Relaxed structures: amorphous Si23Te51Se26

A learned potential made each cell by melting and quenching, and DFT then relaxed it at 0 K.

A cell of the glass, with its volume free (26 Se, 23 Si and 51 Te atoms), relaxed in r2SCAN+rVV10:
100
Lattice="15.0344 0 0 0 15.0344 0 0 0 15.0344" pbc="T T T"
Se 6.119 1.691 0.096
Te 8.34 5.44 0.137
Se 14.272 8.162 0.165
Si 4.547 0.03 0.286
Se 0.856 0.718 0.33
Te 9.587 14.883 0.266
Si 3.953 9.34 0.38
Se 2.994 7.337 0.962
Te 12.752 2.423 1.079
Te 7.776 8.004 1.125
Te 10.86 6.062 1.532
Te 13.202 13.785 1.716
Te 3.169 3.711 1.765
Te 14.358 11.312 1.928
Te 10.562 12.942 1.994
Si 2.176 1.395 2.091
Se 3.742 10.87 2.067
Se 7.489 11.164 2.401
Se 3.803 14.844 2.45
Si 11.212 3.767 2.545
Te 0.393 5.531 2.586
Se 9.182 2.82 2.936
Si 14.159 3.348 3.017
Si 5.543 10.443 3.395
Te 0.619 1.56 4.07
Te 14.194 7.469 4.135
Se 5.604 8.254 4.075
Te 7.677 14.719 4.161
Se 6.294 4.172 4.449
Te 9.673 6.588 4.404
Se 12.468 3.866 4.477
Te 11.389 10.717 4.474
Si 7.608 12.215 4.471
Si 8.594 4.272 4.633
Te 11.89 0.104 4.846
Se 2.311 10.22 5.109
Se 5.452 11.84 5.179
Se 2.88 6.458 5.288
Si 3.829 8.521 5.505
Se 3.351 14.518 5.757
Si 0.762 6.93 6.023
Te 9.111 10.918 6.033
Se 3.23 3.265 6.122
Te 12.601 12.707 6.135
Te 9.474 0.291 6.153
Te 1.065 13.53 6.402
Si 5.47 3.603 6.53
Te 9.376 3.602 6.933
Te 14.518 5.013 7.009
Si 3.666 1.27 7.136
Te 9.059 6.439 7.257
Se 5.956 1.508 7.351
Si 2.365 10.079 7.4
Te 13.851 1.831 7.594
Se 4.41 9.059 7.672
Te 11.489 8.383 7.755
Te 5.741 5.52 8.14
Te 0.585 8.402 8.054
Te 13.242 10.588 8.489
Te 6.926 13.053 8.52
Te 1.998 12.237 8.638
Te 12.623 14.622 8.794
Te 1.129 4.719 9.235
Te 2.592 0.814 9.385
Si 0.541 2.267 9.385
Te 7.562 8.995 9.537
Te 8.814 1.262 9.971
Te 4.596 4.05 10.133
Te 11.263 11.733 10.129
Si 11.357 7.601 10.165
Te 11.742 5.087 10.261
Si 6.968 11.323 10.359
Si 7.45 14.305 10.656
Se 14.102 14.398 10.879
Se 13.165 8.393 11.31
Te 4.628 11.073 11.34
Se 5.517 0.133 11.506
Te 9.228 8.151 11.534
Te 14.517 1.799 11.655
Te 6.811 3.802 11.78
Si 12.408 10.447 12.005
Te 10.519 1.908 12.133
Te 8.407 12.443 12.12
Te 1.353 6.654 12.363
Si 4.556 13.338 12.489
Se 2.309 13.855 12.559
Se 14.394 11.33 12.824
Se 3.079 2.578 12.977
Te 12.067 5.228 13.002
Te 11.487 14.654 13.233
Te 14.774 4.68 13.382
Te 5.568 5.35 13.76
Se 2.347 10.091 13.943
Si 2.669 0.562 13.982
Te 6.226 9.241 14.231
Te 11.168 10.325 14.21
Si 1.411 8.063 14.459
Se 5.396 13.071 14.611
Si 4.487 3.229 14.682
Si 13.637 10.359 14.768

A cell of the glass, with its volume free (26 Se, 23 Si and 51 Te atoms), relaxed in r2SCAN+rVV10:
100
Lattice="15.06 0 0 0 15.06 0 0 0 15.06" pbc="T T T"
Te 13.113 0.991 0.19
Se 2.545 10.745 0.485
Te 3.928 2.699 0.619
Te 10.067 4.796 0.87
Si 14.156 6.823 0.983
Se 1.32 7.302 1.173
Si 5.611 12.92 1.533
Te 6.147 10.451 1.81
Se 13.869 4.731 1.937
Se 9.973 11.581 1.964
Si 9.452 13.811 1.953
Te 8 6.685 2.246
Te 12.39 8.041 2.343
Te 10.571 2.054 2.414
Si 11.807 5.586 2.527
Si 2.345 11.955 2.456
Se 3.761 13.729 2.613
Te 7.151 14.589 2.648
Te 1.316 1.396 2.709
Te 4.263 4.26 2.92
Te 0.168 13.057 3.028
Si 8.221 10.777 3.215
Se 10.957 14.665 3.396
Te 14.116 10.558 3.464
Te 9.165 8.497 3.987
Te 14.105 1.777 4.293
Si 3.09 2.464 4.261
Te 3.084 10.432 4.341
Si 10.066 3.203 4.597
Se 11.159 5.231 4.691
Te 0.943 6.972 4.698
Se 7.798 3.212 4.958
Si 0.827 9.499 4.962
Se 4.802 1.14 5.054
Te 7.568 11.924 5.312
Se 2.006 3.489 5.994
Te 6.82 9.05 6.146
Te 10.692 12.338 6.143
Si 0.508 1.762 6.325
Se 10.748 2.075 6.474
Te 1.593 14.568 6.532
Te 4.921 5.031 6.559
Te 13.434 13.039 6.667
Si 8.493 2.118 6.842
Te 7.335 6.268 6.905
Si 3.98 0.2 7.014
Se 7.494 0.079 7.094
Si 0.441 7.317 7.105
Se 0.345 9.593 7.241
Se 13.484 6.247 7.423
Te 4.267 9.112 7.585
Te 4.529 12.837 7.607
Si 3.914 6.733 8.184
Te 10.294 10.61 8.237
Te 14.452 2.467 8.448
Se 1.737 6.204 8.632
Se 4.359 1.681 8.718
Si 6.599 1.171 8.905
Se 7.909 3.063 8.853
Si 13.065 13.856 9.005
Te 6.682 12.411 9.397
Te 10.733 14.778 9.384
Te 10.586 6.052 9.507
Si 13.08 6.468 9.646
Si 14.706 0.294 9.718
Te 7.278 6.995 9.736
Si 10.787 12.344 10.024
Se 1.62 14.231 10.023
Te 4.886 5.868 10.371
Se 13.794 8.442 10.57
Se 13.01 12.165 10.608
Te 6.787 14.898 11.044
Se 14.09 5.003 11.095
Te 5.431 10.188 11.407
Te 2.928 11.233 11.621
Te 2.215 3.435 11.737
Se 14.348 0.938 11.9
Te 9.223 11.918 11.959
Te 10.234 5.589 12.231
Si 14.588 6.98 12.158
Si 1.329 15.002 12.163
Te 6.615 2.8 12.285
Se 1.739 7.454 12.429
Te 10.804 9.688 12.58
Se 3.16 1.277 12.684
Te 9.613 2.919 12.677
Te 7.574 7.112 13.083
Te 11.806 14.186 13.705
Te 5.207 8.569 13.858
Si 3.002 12.301 13.911
Se 1.067 13.548 13.916
Se 13.267 7.357 13.995
Te 12.214 3.363 14.118
Te 0.826 4.038 14.064
Te 5.261 13.398 14.12
Si 2.053 6.221 14.34
Te 4.525 5.857 14.498
Te 9.344 8.615 14.629
Te 9.288 14.721 14.682
Te 6.566 2.047 14.972

A cell of the glass, with its volume free (26 Se, 23 Si and 51 Te atoms), relaxed in r2SCAN+rVV10:
100
Lattice="15.0789 0 0 0 15.0789 0 0 0 15.0789" pbc="T T T"
Te 10.997 8.059 0.099
Te 7.516 9.954 0.081
Te 4.239 14.637 0.772
Te 13.703 10.531 0.961
Te 12.126 12.833 0.988
Te 14.379 14.489 1.05
Te 6.649 1.051 1.317
Te 2.371 1.436 1.349
Te 1.478 8.433 1.312
Te 4.79 6.828 1.64
Te 4.885 10.889 1.824
Te 2.087 11.049 1.949
Si 5.933 4.63 2.044
Se 8.188 4.961 2.229
Te 10.184 0.269 2.375
Te 12.742 2.502 2.374
Te 11.515 4.898 2.703
Te 8.23 13.316 2.685
Te 13.607 6.646 2.998
Se 1.836 4.714 3.284
Si 5.796 7.526 3.836
Te 1.439 0.782 3.918
Se 9.624 7.903 3.908
Se 5.39 3.512 3.982
Si 7.886 6.39 3.991
Te 6.029 10.032 4.152
Se 5.03 14.62 4.487
Se 14.497 12.654 4.649
Si 3.619 4.731 4.74
Si 1.252 3.147 4.844
Si 7.296 14.301 4.828
Te 1.318 9.251 5.085
Se 12.458 9.621 5.05
Te 8.612 1.309 5.404
Si 13.22 7.466 5.385
Se 12.228 0.569 5.647
Se 14.274 3.751 5.672
Te 4.24 6.927 5.72
Si 14.389 10.635 5.765
Se 8.215 5.484 6.074
Si 9.797 7.141 6.062
Si 13.714 14.03 6.299
Se 2.759 3.585 6.509
Se 11.787 6.174 6.603
Si 5.02 13.745 6.588
Se 7.157 12.911 6.668
Si 13.724 1.869 6.806
Te 0.226 7.38 6.814
Se 3.323 12.203 6.776
Se 0.354 0.337 7.015
Te 9.208 9.099 7.531
Te 4.35 0.678 7.934
Se 5.531 9.626 7.999
Te 8.048 1.363 8.129
Te 12.459 12.805 8.071
Te 14.428 10.908 8.263
Si 4.103 11.265 8.697
Te 12.749 2.44 9.094
Se 5.791 6.234 9.395
Te 10.042 0.047 9.486
Te 9.499 5.334 9.488
Te 13.846 4.926 9.655
Si 9.476 7.869 9.708
Se 2.342 10.515 9.913
Si 5.717 8.47 9.974
Se 5.347 12.643 10.035
Te 9.257 12.556 10.145
Si 4.12 14.596 10.149
Se 3.371 3.541 10.196
Se 2.306 7.065 10.273
Te 1.609 14.808 10.371
Se 11.59 8.142 10.609
Te 5.959 2.872 10.742
Si 4.009 5.615 10.711
Si 11.677 5.833 10.677
Si 3.553 8.865 10.955
Te 7.815 8.975 11.311
Te 5.278 0.631 12.124
Se 12.614 11.432 12.188
Te 12.877 13.996 12.187
Te 8.431 3.121 12.45
Te 14.853 8.587 12.46
Te 11.191 2.517 12.698
Te 1.285 0.891 12.845
Te 8.718 13.34 12.816
Si 11.476 5.067 12.909
Se 4.675 5.861 12.903
Se 3.627 9.341 13.221
Se 1.035 12.17 13.289
Si 14.33 10.781 13.591
Te 6.463 12.096 13.657
Si 14.916 14.085 13.678
Te 2.295 5.609 13.826
Te 9.424 6.088 13.914
Si 1.813 8.134 13.89
Te 10.056 10.442 14.113
Te 13.605 5.421 14.289
Te 9.312 1.479 14.886
Te 13.969 2.768 14.882
Te 5.581 3.264 15.051

A cell of the glass, with its volume free (26 Se, 23 Si and 51 Te atoms), relaxed in r2SCAN+rVV10:
100
Lattice="15.122 0 0 0 15.122 0 0 0 15.122" pbc="T T T"
Te 12.218 7.978 0.247
Si 2.961 3.542 0.487
Te 9.21 0.751 0.598
Te 9.355 13.121 0.609
Si 11.704 1.257 0.756
Te 14.769 9.002 0.919
Te 13.12 14.302 1.01
Te 2.495 0.156 1.091
Se 5.835 7.426 1.265
Te 1.013 2.445 1.67
Se 4.923 3.247 1.673
Si 7.997 7.262 2.003
Se 5.862 11.135 2.023
Se 9.178 9.225 2.303
Se 12.118 2.711 2.443
Si 11.17 13.38 2.37
Si 4.243 1.205 2.557
Si 5.184 9.06 2.739
Se 6.147 15.12 2.877
Te 14.978 6.004 3.027
Te 2.722 8.784 2.984
Te 12.071 11.214 3.25
Si 7.538 10.414 3.382
Te 8.524 5.303 3.552
Te 12.281 6.08 3.689
Se 10.49 14.797 4.048
Se 2.558 12.625 4.06
Te 14.455 15.047 4.139
Te 4.345 5.283 4.236
Si 12.23 1.18 4.268
Se 8.384 12.243 4.395
Se 6.392 8.91 4.677
Te 3.366 1.479 4.902
Te 0.359 4.064 4.932
Si 2.265 10.464 4.865
Si 5.75 0.731 5.04
Si 10.333 11.249 5.096
Si 6.619 4.776 5.174
Te 0.007 9.429 5.279
Te 7.422 2.432 5.898
Se 11.863 2.296 6.129
Te 9.776 9.001 6.052
Si 3.404 13.014 6.146
Te 12.583 7.028 6.247
Te 5.789 13.819 6.549
Te 0.228 0.976 6.625
Te 3.969 6.875 6.555
Se 11.025 12.406 6.918
Te 3.659 10.629 6.967
Te 14.845 5.54 7.179
Te 6.544 6.126 7.331
Te 14.526 11.016 7.496
Te 1.552 13.9 7.691
Si 10.652 10.412 7.995
Te 2.682 4.326 8.194
Te 12.785 0.495 8.507
Te 9.902 0.603 8.578
Te 4.023 0.682 8.741
Te 10.634 5.044 8.979
Te 12.807 9.491 9.003
Se 1.918 8.003 9.45
Se 6.261 1.71 9.634
Te 8.788 10.912 9.625
Te 2.083 2.218 9.971
Si 2.552 5.922 10.149
Te 13.1 4.736 10.26
Te 9.369 3.071 10.442
Se 1.971 11.286 10.55
Se 5.16 9.395 10.581
Se 5.786 13.127 10.604
Te 13.47 14.21 10.844
Si 6.836 0.003 11.039
Si 2.923 9.293 11.094
Te 9.333 14.779 11.162
Te 4.711 5.621 11.428
Te 10.603 7.815 11.544
Se 1.049 5.255 11.744
Si 9.746 10.172 11.825
Se 14.305 8.537 12.126
Se 2.512 14.481 12.162
Te 6.439 8.329 12.531
Si 4.712 13.779 12.507
Te 14.414 1.011 12.581
Te 7.628 3.909 12.571
Si 2.166 12.281 12.605
Se 11.611 11.187 12.744
Te 12.502 4.889 12.93
Si 2.907 4.811 12.996
Si 12.252 8.995 13.029
Se 6.119 0.281 13.234
Se 2.569 8.719 13.31
Te 11.968 2.074 13.375
Se 3.196 2.627 13.533
Te 7.877 10.475 13.483
Si 0.443 9.54 13.714
Se 0.289 11.847 13.817
Te 4.231 11.812 13.965
Te 8.99 3.982 14.92
Te 9.191 6.757 14.94
Se 2.683 5.747 15.087

A cell of the glass, with its volume free (26 Se, 23 Si and 51 Te atoms), relaxed in r2SCAN+rVV10:
100
Lattice="14.9962 0 0 0 14.9962 0 0 0 14.9962" pbc="T T T"
Si 6.716 12.144 0.049
Se 3.333 5.632 0.066
Te 7.846 14.399 0.13
Te 10.201 6.406 0.18
Te 10.789 2.064 0.299
Se 8.419 10.643 0.502
Se 11.737 12.743 0.739
Se 6.671 4.337 0.797
Si 7.845 6.306 1.057
Se 13.708 9.259 1.175
Se 14.293 1.307 1.58
Si 0.945 9.541 1.572
Te 3.989 14.177 1.647
Se 13.295 5.06 1.653
Se 5.306 11.777 1.762
Te 3.764 2.071 1.887
Si 11.086 5.268 2.294
Te 4.346 8.486 2.533
Te 9.782 3.141 2.645
Si 14.201 3.245 2.719
Te 1.386 11.791 2.65
Si 11.266 12.445 2.943
Te 1.672 4.189 2.97
Te 1.749 7.769 3.176
Si 13.133 9.654 3.396
Te 5.922 1.016 3.464
Te 7.862 6.936 3.476
Se 10.906 10.239 3.456
Te 9.301 13.928 3.582
Se 13.037 13.446 4.017
Si 14.341 11.566 4.139
Te 10.806 6.821 4.29
Te 6.698 4.195 4.603
Se 13.242 2.769 4.714
Te 13.584 7.656 4.836
Te 5.16 9.514 4.941
Se 1.461 0.672 5.079
Te 1.62 4.503 5.69
Si 0.184 2.417 5.895
Te 5.816 1.901 6.06
Si 9.63 13.818 6.089
Te 4.567 7.305 6.511
Te 0.057 11.187 6.579
Te 10.454 1.092 6.797
Se 11.039 12.183 6.843
Te 3.878 13.089 6.806
Te 7.622 5.635 6.855
Se 8.585 9.307 6.932
Te 2.006 8.186 6.954
Se 7.643 13.072 7.008
Si 1.928 14.659 7.09
Si 9.072 11.408 7.682
Te 14.793 13.573 7.947
Te 13.559 4.991 8.144
Te 14.317 2.318 8.257
Te 12.435 8.798 8.488
Se 2.795 1.046 8.708
Te 6.69 3.92 8.77
Te 3.933 4.719 8.78
Te 5.249 10.257 8.861
Te 2.618 9.875 9.148
Si 4.138 14.206 9.084
Si 8.619 8.918 9.205
Te 9.867 3.626 9.372
Te 10.426 0.881 9.583
Te 0.582 6.167 9.586
Te 10.464 7.246 9.67
Te 6.501 14.795 9.753
Se 9.001 11.069 9.932
Te 6.499 8.101 10.222
Se 13.903 9.287 10.514
Te 12.032 12.892 10.465
Se 3.165 12.903 10.76
Se 0.402 0.298 11.303
Si 3.855 5.152 11.26
Se 3.094 7.292 11.63
Se 13.367 3.502 11.734
Si 0.204 4.874 11.756
Si 12.791 10.848 11.763
Te 2.218 3.334 11.987
Te 9.833 4.689 12.008
Si 13.749 13.885 12.035
Te 5.406 0.755 12.11
Se 5.858 4.775 12.25
Si 4.422 13.468 12.593
Si 14.328 1.706 12.779
Se 5.849 11.696 12.938
Te 9.359 13.586 12.94
Te 10.976 9.703 13.061
Te 14.647 11.832 13.158
Te 8.916 2.417 13.306
Se 12.638 0.349 13.42
Te 14.825 6.483 13.68
Si 2.221 7.174 13.764
Te 2.57 13.711 14.273
Si 5.509 5.66 14.356
Si 10.152 11.687 14.411
Te 2.407 9.58 14.473
Se 6.621 7.643 14.605
Te 0.847 2.401 14.739

A cell of the glass, with its volume free (26 Se, 23 Si and 51 Te atoms), relaxed in r2SCAN+rVV10:
100
Lattice="15.0486 0 0 0 15.0486 0 0 0 15.0486" pbc="T T T"
Te 13.232 10.7 0.002
Si 13.903 14.14 0.763
Si 5.225 4.417 0.886
Te 1.879 10.941 0.895
Se 12.523 0.899 1.023
Te 5.592 9.075 0.953
Se 7.258 5.427 1.088
Te 15.041 3.964 1.321
Si 3.704 7.405 1.436
Te 1.305 8.197 1.35
Se 9.88 9.963 1.849
Se 0.748 14.964 1.798
Te 12.41 4.568 2.032
Se 13.228 12.311 1.982
Se 7.416 0.741 2.062
Si 14.37 1.689 2.117
Si 9.335 12.157 2.077
Se 7.189 12.215 2.814
Te 3.369 11.608 3.075
Si 4.734 4.341 3.176
Se 10.281 13.687 3.511
Se 4.015 0.862 3.587
Se 12.402 8.205 3.58
Si 8.057 14.2 3.562
Te 4.295 6.719 3.845
Si 6.218 1.421 3.884
Te 2.779 3.071 4.021
Te 9.918 5.544 4.19
Se 6.631 3.631 4.256
Se 14.105 1.756 4.403
Si 12.775 3.618 4.366
Te 14.102 9.901 4.524
Te 1.343 8.345 4.829
Te 8.101 8.731 5.031
Te 1.548 12.488 5.039
Te 10.477 3.041 5.23
Si 11.847 6.836 5.307
Se 7.135 0.004 5.462
Te 13.801 5.352 5.865
Te 5.888 10.215 5.993
Se 9.252 12.229 6.579
Se 11.662 14.838 6.705
Te 1.953 1.086 7.219
Si 8.935 7.796 7.217
Te 3.01 11.485 7.189
Se 11.247 7.893 7.27
Te 1.923 8.855 7.424
Te 5.589 5.652 7.619
Te 5.453 2.795 7.68
Si 7.506 11.224 7.676
Te 13.321 11.295 7.815
Se 1.904 4.902 7.893
Te 8.346 5.443 7.93
Si 10.093 13.8 8.038
Te 0.043 13.41 8.162
Te 4.185 14.629 8.194
Te 14.282 2.395 8.348
Si 13.246 0.099 8.36
Si 3.059 2.988 8.42
Te 8.441 0.583 8.733
Te 11.858 3.769 9.105
Te 8.185 9.269 9.142
Te 6.476 12.81 9.371
Se 14.503 6.954 9.718
Te 4.776 10.588 9.945
Si 1.405 5.739 10.005
Si 11.003 13.158 10.117
Te 12.124 10.923 10.298
Se 12.382 14.948 10.449
Te 3.457 7.128 10.536
Si 12.811 5.587 10.56
Te 3.585 2.956 10.848
Se 10.929 6.922 10.751
Te 2.939 12.636 10.955
Si 8.845 0.523 11.25
Te 0.892 10.519 11.324
Se 9.447 13.403 11.78
Te 1.205 4.051 11.895
Se 6.696 0.848 12.047
Te 10.364 2.376 12.108
Te 6.949 4.736 12.133
Te 2.231 8.552 12.589
Te 9.928 9.881 12.749
Te 2.737 0.357 12.801
Te 0.044 0.93 12.893
Te 13.37 4.86 12.924
Si 10.992 7.593 12.948
Te 4.647 12.068 13.041
Te 14.15 13.415 13.416
Si 7.079 2.608 13.501
Te 6.266 8.321 13.483
Te 13.324 7.485 13.908
Si 7.628 6.231 14.032
Se 9.891 6.334 14.49
Te 9.273 2.185 14.639
Se 5.231 2.386 14.883
Si 10.683 10.827 14.939
Se 3.607 5.695 14.959
Se 9.879 12.947 15.041
Te 3.394 13.69 14.959
